Relaxed structures: In0.5Al0.0625Ga0.4375As/AlAs0.5625Sb0.4375 on InP(001)

Each layer is strained to the substrate's lattice, and an alloy is one quasirandom cell.

A superlattice of the two layers (Al25As39Ga9In14Sb9), relaxed in r2SCAN:
96
Lattice="8.3226 0 0 0 8.3226 0 0 0 35.1621" pbc="T T T"
In 0.021 8.309 0.639
In 4.149 0.067 0.709
Ga 4.116 4.114 0.698
In 0.043 4.169 0.683
As 6.139 4.142 2.085
As 6.266 0.018 2.214
As 2.184 4.225 2.212
As 2.067 8.235 2.288
In 2.1 2.096 3.746
In 6.219 2.124 3.741
Ga 2.124 6.206 3.689
In 6.204 6.201 3.696
As 0.109 6.134 5.109
As 4.056 6.241 5.225
As 8.321 2.184 5.274
As 4.158 2.071 5.353
Ga 0.04 4.207 6.633
Ga 4.13 4.191 6.637
In 0.031 8.276 6.648
Ga 4.122 8.284 6.657
As 6.244 4.275 7.946
As 2.088 4.169 8.053
As 6.131 8.215 8.058
As 2.185 0.001 8.164
Ga 2.122 2.122 9.477
In 6.208 2.118 9.462
Ga 2.119 6.21 9.466
Al 6.209 6.209 9.451
As 8.32 6.244 10.743
As 0.109 2.075 10.864
As 4.166 6.133 10.865
As 4.057 2.189 10.99
In 0.023 4.201 12.374
Ga 4.125 4.208 12.4
In 0.052 8.277 12.391
In 4.12 8.279 12.392
As 6.143 4.173 13.805
As 2.167 4.283 13.893
As 6.245 8.317 13.891
As 2.088 8.199 14.031
In 2.113 2.128 15.385
In 6.208 2.105 15.409
Ga 2.098 6.189 15.449
In 6.226 6.222 15.436
As 0.012 2.12 16.934
As 0.1 6.201 16.909
As 4.062 6.213 16.948
As 4.148 2.103 17.023
Al 0.103 0.009 18.202
Al 0.015 4.152 18.325
Al 4.049 8.304 18.278
Al 4.148 4.175 18.371
As 2.049 0.016 19.702
As 2.062 4.147 19.714
As 6.263 4.156 19.726
Sb 6.264 8.31 19.711
Al 1.999 6.24 21.035
Al 2.067 2.086 21.098
Al 6.248 2.168 21.211
Al 6.352 6.136 21.187
As 0.044 2.095 22.531
As 4.108 2.099 22.525
As 0.07 6.225 22.56
Sb 4.12 6.233 22.597
Al 0.096 0.011 23.905
Al 0.111 4.149 23.925
Al 4.051 0.137 24.022
Al 4.036 4.032 24.045
As 2.034 0.043 25.446
Sb 6.274 0.047 25.45
As 2.031 4.118 25.455
Sb 6.274 4.118 25.458
Al 2.064 6.231 26.77
Al 1.972 2.093 26.887
Al 6.24 6.249 26.983
Al 6.381 2.078 27.106
As 0.084 2.096 28.482
Sb 4.112 2.096 28.454
Sb 0.059 6.237 28.484
Sb 4.086 6.222 28.468
Al 0.123 0.123 29.944
Al 4.018 0.008 30.024
Al 0.035 4.048 29.989
Al 4.137 4.147 30.095
Sb 6.252 0.042 31.428
As 2.047 4.124 31.437
As 6.281 4.103 31.392
As 2.049 0.047 31.485
Al 6.362 6.117 32.806
Al 1.98 6.226 32.757
Al 2.086 2.112 32.893
Al 6.225 2.191 32.97
As 0.024 2.1 34.248
As 0.024 6.216 34.214
Sb 4.156 6.155 34.245
As 4.126 2.192 34.325
